Relaxed structures from a DFT study of rock-salt MgO; (111) film at -2% biaxial strain

They can include metastable forms, forms that only their symmetry keeps from distorting, and reference structures, such as a clean host or a free molecule. Many lattices were held, and may come from another functional. Learned potentials proposed many of the starting structures, and made any amorphous part.

A crystal, started in the rock salt structure (MgO), relaxed in PBEsol while clamped as a (111) film:
{"group": "R-3m", "cell": {"a": 2.918, "c": 7.345}, "sites": [["Mg", "3a", 0, 0, 0], ["O", "3b", 0, 0, 0.5]]}

A crystal, started in the rock salt structure (MgO), relaxed in r2SCAN+rVV10 while clamped as a (111) film:
{"group": "R-3m", "cell": {"a": 2.901, "c": 7.302}, "sites": [["Mg", "3a", 0, 0, 0], ["O", "3b", 0, 0, 0.5]]}

A crystal, started in the rock salt structure (MgO), relaxed in LDA while clamped as a (111) film:
{"group": "R-3m", "cell": {"a": 2.884, "c": 7.263}, "sites": [["Mg", "3a", 0, 0, 0], ["O", "3b", 0, 0, 0.5]]}
